Relaxed structures from a DFT study of cyclo[C(CH(CH3)2)CH2CH2CH(CH3)CH2CH2] adsorbed on Ru(10-11)

They can include metastable forms and reference structures, such as a clean host or a free molecule. Learned potentials proposed many of the starting structures, and made any amorphous part.

A slab (C10H19Ru96), relaxed in rev-vdW-DF2 with the first 48 atoms held:
125
Lattice="12.7002 0 0 -2.2867 12.4927 0 0 0 25" pbc="T T F"
Ru -0.196 1.928 6
Ru 6.154 1.928 6
Ru 1.54 4.01 6
Ru 7.89 4.01 6
Ru 3.275 6.092 6
Ru 9.625 6.092 6
Ru -1.339 8.174 6
Ru 5.011 8.174 6
Ru 0.396 10.256 6
Ru 6.746 10.256 6
Ru 2.132 12.338 6
Ru 8.482 12.338 6
Ru 2.401 1.528 6.343
Ru 8.751 1.528 6.343
Ru 4.136 3.61 6.343
Ru 10.486 3.61 6.343
Ru -0.478 5.692 6.343
Ru 5.872 5.692 6.343
Ru 1.257 7.774 6.343
Ru 7.607 7.774 6.343
Ru 2.993 9.856 6.343
Ru 9.343 9.856 6.343
Ru -1.622 11.938 6.343
Ru 4.728 11.938 6.343
Ru 4.419 1.61 8.058
Ru 10.769 1.61 8.058
Ru -0.196 3.692 8.058
Ru 6.154 3.692 8.058
Ru 1.54 5.774 8.058
Ru 7.89 5.774 8.058
Ru 3.275 7.856 8.058
Ru 9.625 7.856 8.058
Ru -1.339 9.939 8.058
Ru 5.011 9.939 8.058
Ru 0.396 12.021 8.058
Ru 6.746 12.021 8.058
Ru 0.665 1.21 8.401
Ru 7.015 1.21 8.401
Ru 2.401 3.292 8.401
Ru 8.751 3.292 8.401
Ru 4.136 5.374 8.401
Ru 10.486 5.374 8.401
Ru -0.478 7.456 8.401
Ru 5.872 7.456 8.401
Ru 1.257 9.539 8.401
Ru 7.607 9.539 8.401
Ru 2.993 11.621 8.401
Ru 9.343 11.621 8.401
Ru 6.148 5.465 10.146
Ru 7.88 7.543 10.146
Ru 2.681 1.298 10.152
Ru 9.032 1.307 10.152
Ru 4.411 3.382 10.152
Ru 10.77 3.374 10.175
Ru -0.21 5.455 10.152
Ru 1.533 7.549 10.15
Ru 3.271 9.624 10.151
Ru 9.616 9.627 10.153
Ru -1.345 11.704 10.152
Ru 5 11.708 10.15
Ru 5.271 0.899 10.477
Ru 11.62 0.898 10.478
Ru 0.658 2.983 10.478
Ru 7.013 2.982 10.481
Ru 8.758 5.05 10.496
Ru 2.388 5.068 10.482
Ru 4.13 7.146 10.48
Ru 10.479 7.14 10.481
Ru -0.486 9.228 10.477
Ru 5.863 9.226 10.48
Ru 1.253 11.307 10.479
Ru 7.594 11.313 10.482
Ru 0.987 0.942 12.129
Ru 7.298 0.953 12.132
Ru 2.702 3.039 12.138
Ru 4.435 5.123 12.147
Ru -0.174 7.224 12.132
Ru 6.17 7.208 12.142
Ru 1.561 9.292 12.144
Ru 7.908 9.29 12.147
Ru 3.29 11.366 12.144
Ru 9.646 11.369 12.138
Ru 9.033 3.026 12.168
Ru 10.799 5.144 12.168
Ru 9.862 0.532 12.417
Ru 3.546 0.583 12.427
Ru 5.266 2.662 12.426
Ru 0.701 4.778 12.417
Ru 6.992 4.753 12.416
Ru 2.394 6.836 12.422
Ru 8.733 6.841 12.416
Ru 4.13 8.908 12.429
Ru 10.479 8.915 12.426
Ru -0.486 10.982 12.427
Ru 5.856 10.989 12.422
Ru 11.631 2.655 12.638
H -0.041 1.798 13.797
H 8.858 3.287 14.258
H 10.505 5.265 14.264
C 10.997 3.179 14.651
H 9.405 1.674 14.789
H -0.512 5.018 14.799
C 12.116 2.247 14.937
H 8.323 5.406 14.878
H 10.97 0.364 15.025
C 9.572 2.749 14.959
H 1.059 3.716 15.032
C 11.161 4.658 14.965
H -0.036 0.228 15.508
H 1.5 2.073 15.511
C 11.784 0.886 15.551
C 0.693 2.819 15.554
C 8.238 5.472 15.98
H 7.213 5.165 16.239
H 8.353 6.535 16.244
C 9.113 3.113 16.386
C 10.715 5.037 16.393
H 8.063 2.801 16.515
H 10.832 6.125 16.528
H 11.496 1.017 16.607
H 0.512 3.075 16.611
C 9.274 4.607 16.701
H 9.714 2.521 17.099
H 11.403 4.549 17.106
H 9.114 4.737 17.787

A slab (C10H19Ru96), relaxed in rev-vdW-DF2 with the first 48 atoms held:
125
Lattice="12.7002 0 0 -2.2867 12.4927 0 0 0 25" pbc="T T F"
Ru -0.196 1.928 6
Ru 6.154 1.928 6
Ru 1.54 4.01 6
Ru 7.89 4.01 6
Ru 3.275 6.092 6
Ru 9.625 6.092 6
Ru -1.339 8.174 6
Ru 5.011 8.174 6
Ru 0.396 10.256 6
Ru 6.746 10.256 6
Ru 2.132 12.338 6
Ru 8.482 12.338 6
Ru 2.401 1.528 6.343
Ru 8.751 1.528 6.343
Ru 4.136 3.61 6.343
Ru 10.486 3.61 6.343
Ru -0.478 5.692 6.343
Ru 5.872 5.692 6.343
Ru 1.257 7.774 6.343
Ru 7.607 7.774 6.343
Ru 2.993 9.856 6.343
Ru 9.343 9.856 6.343
Ru -1.622 11.938 6.343
Ru 4.728 11.938 6.343
Ru 4.419 1.61 8.058
Ru 10.769 1.61 8.058
Ru -0.196 3.692 8.058
Ru 6.154 3.692 8.058
Ru 1.54 5.774 8.058
Ru 7.89 5.774 8.058
Ru 3.275 7.856 8.058
Ru 9.625 7.856 8.058
Ru -1.339 9.939 8.058
Ru 5.011 9.939 8.058
Ru 0.396 12.021 8.058
Ru 6.746 12.021 8.058
Ru 0.665 1.21 8.401
Ru 7.015 1.21 8.401
Ru 2.401 3.292 8.401
Ru 8.751 3.292 8.401
Ru 4.136 5.374 8.401
Ru 10.486 5.374 8.401
Ru -0.478 7.456 8.401
Ru 5.872 7.456 8.401
Ru 1.257 9.539 8.401
Ru 7.607 9.539 8.401
Ru 2.993 11.621 8.401
Ru 9.343 11.621 8.401
Ru 3.268 9.63 10.147
Ru 5.001 11.708 10.146
Ru 2.678 1.296 10.151
Ru 9.024 1.298 10.152
Ru 4.407 3.38 10.151
Ru 10.762 3.376 10.154
Ru -0.199 5.462 10.154
Ru 6.153 5.471 10.153
Ru 1.532 7.547 10.152
Ru 7.891 7.538 10.176
Ru 9.611 9.62 10.153
Ru -1.347 11.714 10.151
Ru 5.27 0.898 10.479
Ru 11.621 0.901 10.477
Ru 0.66 2.978 10.48
Ru 7.002 2.985 10.481
Ru 2.391 5.063 10.477
Ru 8.74 5.063 10.478
Ru 4.135 7.146 10.48
Ru 10.479 7.148 10.477
Ru -0.491 9.232 10.481
Ru 5.88 9.214 10.498
Ru 1.25 11.311 10.479
Ru 7.6 11.303 10.48
Ru 0.969 0.965 12.144
Ru 7.316 0.962 12.148
Ru 2.696 3.038 12.144
Ru 9.054 3.041 12.139
Ru 4.417 5.116 12.13
Ru 10.806 5.108 12.131
Ru -0.176 7.203 12.138
Ru 1.556 9.287 12.148
Ru 3.29 11.373 12.144
Ru 9.648 11.391 12.13
Ru 6.153 7.186 12.169
Ru 7.924 9.31 12.169
Ru 3.537 0.581 12.429
Ru 9.885 0.588 12.426
Ru 5.263 2.66 12.421
Ru 11.621 2.654 12.428
Ru 0.667 4.748 12.428
Ru 6.983 4.688 12.417
Ru 2.386 6.827 12.426
Ru 4.111 8.921 12.415
Ru 10.531 8.944 12.416
Ru -0.484 11.002 12.421
Ru 5.849 11.007 12.415
Ru 8.755 6.818 12.633
H 9.757 5.994 13.847
H 5.939 7.459 14.141
H 7.594 9.468 14.134
C 8.078 7.385 14.615
H 6.5 5.866 14.772
H 9.267 9.224 14.764
C 9.197 6.463 14.947
C 6.648 6.95 14.885
C 8.231 8.872 14.879
H 10.838 7.934 15.033
H 8.067 4.572 15.053
H 9.737 4.474 15.621
C 8.849 5.123 15.598
H 11.257 6.319 15.611
C 10.45 7.066 15.586
H 5.619 9.411 15.608
C 6.087 7.416 16.242
C 7.669 9.34 16.235
H 5.035 7.096 16.323
H 7.779 10.434 16.309
C 6.208 8.929 16.417
H 8.51 5.288 16.634
H 10.229 7.376 16.621
H 8.279 8.897 17.046
H 6.644 6.906 17.052
C 5.65 9.393 17.76
H 4.592 9.111 17.868
H 5.723 10.486 17.863
H 6.209 8.937 18.594

A slab (C10H19Ru96), relaxed in rev-vdW-DF2 with the first 48 atoms held:
125
Lattice="12.7002 0 0 -2.2867 12.4927 0 0 0 25" pbc="T T F"
Ru -0.196 1.928 6
Ru 6.154 1.928 6
Ru 1.54 4.01 6
Ru 7.89 4.01 6
Ru 3.275 6.092 6
Ru 9.625 6.092 6
Ru -1.339 8.174 6
Ru 5.011 8.174 6
Ru 0.396 10.256 6
Ru 6.746 10.256 6
Ru 2.132 12.338 6
Ru 8.482 12.338 6
Ru 2.401 1.528 6.343
Ru 8.751 1.528 6.343
Ru 4.136 3.61 6.343
Ru 10.486 3.61 6.343
Ru -0.478 5.692 6.343
Ru 5.872 5.692 6.343
Ru 1.257 7.774 6.343
Ru 7.607 7.774 6.343
Ru 2.993 9.856 6.343
Ru 9.343 9.856 6.343
Ru -1.622 11.938 6.343
Ru 4.728 11.938 6.343
Ru 4.419 1.61 8.058
Ru 10.769 1.61 8.058
Ru -0.196 3.692 8.058
Ru 6.154 3.692 8.058
Ru 1.54 5.774 8.058
Ru 7.89 5.774 8.058
Ru 3.275 7.856 8.058
Ru 9.625 7.856 8.058
Ru -1.339 9.939 8.058
Ru 5.011 9.939 8.058
Ru 0.396 12.021 8.058
Ru 6.746 12.021 8.058
Ru 0.665 1.21 8.401
Ru 7.015 1.21 8.401
Ru 2.401 3.292 8.401
Ru 8.751 3.292 8.401
Ru 4.136 5.374 8.401
Ru 10.486 5.374 8.401
Ru -0.478 7.456 8.401
Ru 5.872 7.456 8.401
Ru 1.257 9.539 8.401
Ru 7.607 9.539 8.401
Ru 2.993 11.621 8.401
Ru 9.343 11.621 8.401
Ru 9.031 1.297 10.15
Ru 1.53 7.545 10.149
Ru 3.265 9.629 10.148
Ru 2.677 1.298 10.152
Ru 4.418 3.38 10.163
Ru 10.764 3.375 10.15
Ru -0.2 5.466 10.154
Ru 6.146 5.461 10.162
Ru 7.881 7.544 10.165
Ru 9.616 9.627 10.153
Ru -1.345 11.708 10.151
Ru 5.001 11.706 10.153
Ru 5.268 0.901 10.486
Ru 11.624 0.896 10.478
Ru 0.658 2.98 10.48
Ru 7.005 2.985 10.484
Ru 2.397 5.057 10.48
Ru 8.734 5.062 10.485
Ru 4.14 7.138 10.482
Ru 10.471 7.145 10.488
Ru -0.489 9.226 10.481
Ru 5.87 9.216 10.485
Ru 1.249 11.311 10.48
Ru 7.6 11.309 10.481
Ru 0.964 0.957 12.143
Ru 7.324 0.952 12.132
Ru 2.689 3.036 12.144
Ru 4.422 5.115 12.138
Ru 10.802 5.108 12.134
Ru -0.178 7.205 12.148
Ru 1.556 9.287 12.143
Ru 7.914 9.314 12.146
Ru 3.292 11.368 12.147
Ru 9.648 11.374 12.144
Ru 9.056 3.04 12.152
Ru 6.164 7.22 12.159
Ru 3.526 0.575 12.425
Ru 9.89 0.578 12.425
Ru 11.624 2.657 12.427
Ru 0.663 4.746 12.428
Ru 2.391 6.827 12.418
Ru 8.79 6.828 12.441
Ru 4.115 8.917 12.415
Ru 10.489 8.927 12.425
Ru -0.484 10.992 12.426
Ru 5.861 10.992 12.427
Ru 5.277 2.64 12.458
Ru 7.06 4.73 12.509
H 5.854 7.03 14.117
H 6.002 2.325 14.338
H 8.319 6.925 14.306
C 6.976 5.209 14.641
H 4.818 5.657 14.626
H 8.482 2.78 14.664
C 5.787 6.148 14.846
H 4.748 3.553 14.927
H 9.156 5.395 14.866
C 8.246 5.997 14.985
C 5.678 3.02 15.174
C 6.847 3.941 15.534
C 8.13 3.116 15.66
H 7.122 8.412 15.724
H 5.448 2.319 15.992
H 8.951 3.669 16.136
C 5.726 6.862 16.207
H 4.862 7.55 16.216
H 7.945 2.211 16.259
C 8.22 6.688 16.364
H 9.161 7.247 16.506
C 7.019 7.626 16.501
H 6.619 4.317 16.554
H 5.543 6.117 17.004
H 8.185 5.916 17.155
C 6.977 8.305 17.867
H 6.124 8.996 17.942
H 7.896 8.881 18.052
H 6.879 7.559 18.672

A slab (C10H19Ru96), relaxed in rev-vdW-DF2 with the first 48 atoms held:
125
Lattice="12.7002 0 0 -2.2867 12.4927 0 0 0 25" pbc="T T F"
Ru -0.196 1.928 6
Ru 6.154 1.928 6
Ru 1.54 4.01 6
Ru 7.89 4.01 6
Ru 3.275 6.092 6
Ru 9.625 6.092 6
Ru -1.339 8.174 6
Ru 5.011 8.174 6
Ru 0.396 10.256 6
Ru 6.746 10.256 6
Ru 2.132 12.338 6
Ru 8.482 12.338 6
Ru 2.401 1.528 6.343
Ru 8.751 1.528 6.343
Ru 4.136 3.61 6.343
Ru 10.486 3.61 6.343
Ru -0.478 5.692 6.343
Ru 5.872 5.692 6.343
Ru 1.257 7.774 6.343
Ru 7.607 7.774 6.343
Ru 2.993 9.856 6.343
Ru 9.343 9.856 6.343
Ru -1.622 11.938 6.343
Ru 4.728 11.938 6.343
Ru 4.419 1.61 8.058
Ru 10.769 1.61 8.058
Ru -0.196 3.692 8.058
Ru 6.154 3.692 8.058
Ru 1.54 5.774 8.058
Ru 7.89 5.774 8.058
Ru 3.275 7.856 8.058
Ru 9.625 7.856 8.058
Ru -1.339 9.939 8.058
Ru 5.011 9.939 8.058
Ru 0.396 12.021 8.058
Ru 6.746 12.021 8.058
Ru 0.665 1.21 8.401
Ru 7.015 1.21 8.401
Ru 2.401 3.292 8.401
Ru 8.751 3.292 8.401
Ru 4.136 5.374 8.401
Ru 10.486 5.374 8.401
Ru -0.478 7.456 8.401
Ru 5.872 7.456 8.401
Ru 1.257 9.539 8.401
Ru 7.607 9.539 8.401
Ru 2.993 11.621 8.401
Ru 9.343 11.621 8.401
Ru 2.675 1.301 10.147
Ru 9.016 1.29 10.145
Ru 10.762 3.382 10.149
Ru 1.527 7.545 10.15
Ru 9.623 9.625 10.149
Ru 4.411 3.376 10.151
Ru -0.202 5.458 10.152
Ru 6.144 5.46 10.155
Ru 7.882 7.548 10.154
Ru 3.268 9.632 10.162
Ru -1.344 11.711 10.151
Ru 5.015 11.693 10.181
Ru 5.285 0.883 10.488
Ru 11.619 0.903 10.481
Ru 0.659 2.98 10.479
Ru 7.006 2.982 10.477
Ru 2.394 5.063 10.48
Ru 8.745 5.063 10.48
Ru 10.481 7.141 10.48
Ru 4.125 7.152 10.487
Ru -0.488 9.225 10.479
Ru 5.857 9.235 10.497
Ru 1.255 11.306 10.48
Ru 7.612 11.318 10.46
Ru 0.963 0.96 12.146
Ru 7.329 0.97 12.14
Ru 2.705 3.044 12.143
Ru 9.054 3.045 12.136
Ru 4.437 5.12 12.147
Ru 10.79 5.12 12.145
Ru -0.187 7.201 12.144
Ru 6.19 7.197 12.134
Ru 1.525 9.278 12.138
Ru 7.922 9.278 12.134
Ru 9.65 11.371 12.138
Ru 3.273 11.372 12.16
Ru 3.522 0.593 12.415
Ru 9.908 0.612 12.419
Ru 5.277 2.662 12.422
Ru 11.621 2.665 12.421
Ru 0.658 4.741 12.428
Ru 7.01 4.738 12.428
Ru 2.368 6.809 12.418
Ru 8.748 6.824 12.423
Ru 4.11 8.84 12.438
Ru 10.483 8.911 12.427
Ru -0.49 10.993 12.429
Ru 5.879 10.937 12.648
H 7.137 11.25 13.862
H 3.106 11.537 14.218
H 3.685 9.033 14.313
C 5.07 10.704 14.66
H 6.581 0.256 14.763
H 5.371 8.541 14.835
C 3.971 11.713 14.939
H 7.331 9.012 15.003
C 4.591 9.299 14.972
C 6.487 11.05 14.96
H 8.511 0.738 15.179
H 10.124 0.132 15.603
C 7.375 9.957 15.563
H 8.424 10.287 15.563
C 6.761 12.394 15.643
H 2.035 9.939 15.814
C 3.328 11.571 16.33
C 3.953 9.157 16.37
H 2.508 12.303 16.422
H 3.594 8.122 16.495
H 7.074 9.768 16.607
C 2.812 10.153 16.578
H 6.469 12.33 16.705
H 4.733 9.325 17.137
H 4.078 11.829 17.102
C 2.183 10.013 17.961
H 1.793 8.996 18.119
H 1.35 10.72 18.091
H 2.925 10.217 18.75
